Relaxed crystal structures

BaV4O8 (C2/m), relaxed in HSE06:
{"group": "C2/m", "cell": {"a": 10.056, "b": 5.942, "c": 8.067, "beta": 128.35}, "sites": [["Ba", "2a", 0, 0, 0], ["V", "4h", 0, 0.2572, 0.5], ["V", "4i", 0.2583, 0, 0.5277], ["O", "4i", 0.1695, 0, 0.6612], ["O", "4i", 0.3302, 0, 0.3472], ["O", "8j", 0.0911, 0.2457, 0.3381]]}

AgMn4O8 (I4/m), relaxed in HSE06:
{"group": "I4/m", "cell": {"a": 9.755, "c": 2.883}, "sites": [["Ag", "2a", 0, 0, 0], ["Mn", "8h", 0.1679, 0.3512, 0], ["O", "8h", 0.1524, 0.7999, 0], ["O", "8h", 0.1626, 0.5455, 0]]}

AgMn4O8 (Cm), relaxed in HSE06:
{"group": "Im", "cell": {"a": 9.584, "b": 2.855, "c": 10.064, "beta": 92.23}, "sites": [["Ag", "2a", 0, 0, 0], ["Mn", "2a", 0.1701, 0, 0.3605], ["Mn", "2a", 0.8298, 0, 0.6513], ["Mn", "2a", 0.6517, 0, 0.1811], ["Mn", "2a", 0.3526, 0, 0.8466], ["O", "2a", 0.1549, 0, 0.8108], ["O", "2a", 0.8477, 0, 0.2212], ["O", "2a", 0.2022, 0, 0.1399], ["O", "2a", 0.8052, 0, 0.842], ["O", "2a", 0.1707, 0, 0.5681], ["O", "2a", 0.842, 0, 0.4652], ["O", "2a", 0.4572, 0, 0.1686], ["O", "2a", 0.5425, 0, 0.8511]]}

NaV4O8 (Cm), relaxed in HSE06:
{"group": "Cm", "cell": {"a": 13.661, "b": 3.005, "c": 9.579, "beta": 133.04}, "sites": [["Na", "2a", 0, 0, 0], ["V", "2a", 0.0831, 0, 0.7401], ["V", "2a", 0.271, 0, 0.4245], ["V", "2a", 0.5821, 0, 0.4193], ["V", "2a", 0.7708, 0, 0.0959], ["O", "2a", 0.2157, 0, 0.5499], ["O", "2a", 0.2656, 0, 0.2238], ["O", "2a", 0.2731, 0, 0.9678], ["O", "2a", 0.5837, 0, 0.6069], ["O", "2a", 0.5887, 0, 0.8949], ["O", "2a", 0.6301, 0, 0.2752], ["O", "2a", 0.8872, 0, 0.5553], ["O", "2a", 0.961, 0, 0.2794]]}

MgMn4O8 (P-1), relaxed in HSE06:
{"group": "P-1", "cell": {"a": 5.221, "b": 5.647, "c": 5.815, "alpha": 62.75, "beta": 89.69, "gamma": 72.5}, "sites": [["Mg", "1a", 0, 0, 0], ["Mn", "2i", 0.46, 0.515, 0.7424], ["Mn", "2i", 0.4975, 0.0013, 0.7454], ["O", "2i", 0.2817, 0.7702, 0.8601], ["O", "2i", 0.2892, 0.2195, 0.9038], ["O", "2i", 0.2962, 0.7585, 0.334], ["O", "2i", 0.3227, 0.2311, 0.3944]]}

MgMn4O8 (Imm2), relaxed in HSE06:
{"group": "Imm2", "cell": {"a": 5.728, "b": 5.676, "c": 8.714}, "sites": [["Mg", "2a", 0, 0, 0.012], ["Mn", "4c", 0.2448, 0, 0.6251], ["Mn", "4d", 0, 0.2434, 0.3769], ["O", "4c", 0.277, 0, 0.8763], ["O", "4c", 0.2132, 0, 0.3738], ["O", "4d", 0, 0.2754, 0.1504], ["O", "4d", 0, 0.2221, 0.5921]]}

TlV4O8 (Cm), relaxed in HSE06:
{"group": "Cm", "cell": {"a": 13.89, "b": 3.023, "c": 9.809, "beta": 134.29}, "sites": [["Tl", "2a", 0, 0, 0], ["V", "2a", 0.1571, 0, 0.8068], ["V", "2a", 0.3411, 0, 0.4934], ["V", "2a", 0.6542, 0, 0.4892], ["V", "2a", 0.8374, 0, 0.169], ["O", "2a", 0.0338, 0, 0.3559], ["O", "2a", 0.2917, 0, 0.623], ["O", "2a", 0.3347, 0, 0.2948], ["O", "2a", 0.3458, 0, 0.0471], ["O", "2a", 0.6642, 0, 0.6831], ["O", "2a", 0.6632, 0, 0.9562], ["O", "2a", 0.7032, 0, 0.3538], ["O", "2a", 0.9596, 0, 0.6229]]}

SrCo4O8 (R-3m), relaxed in HSE06:
{"group": "R-3m", "cell": {"a": 5.579, "c": 17.674}, "sites": [["Sr", "3a", 0, 0, 0], ["Co", "3b", 0, 0, 0.5], ["Co", "9d", 0.5, 0, 0.5], ["O", "6c", 0, 0, 0.2201], ["O", "18h", 0.1648, 0.8352, 0.1118]]}

BaCo4O8 (R-3m), relaxed in HSE06:
{"group": "R-3m", "cell": {"a": 5.59, "c": 18.77}, "sites": [["Ba", "3a", 0, 0, 0], ["Co", "3b", 0, 0, 0.5], ["Co", "9d", 0.5, 0, 0.5], ["O", "6c", 0, 0, 0.2173], ["O", "18h", 0.1649, 0.8351, 0.1155]]}
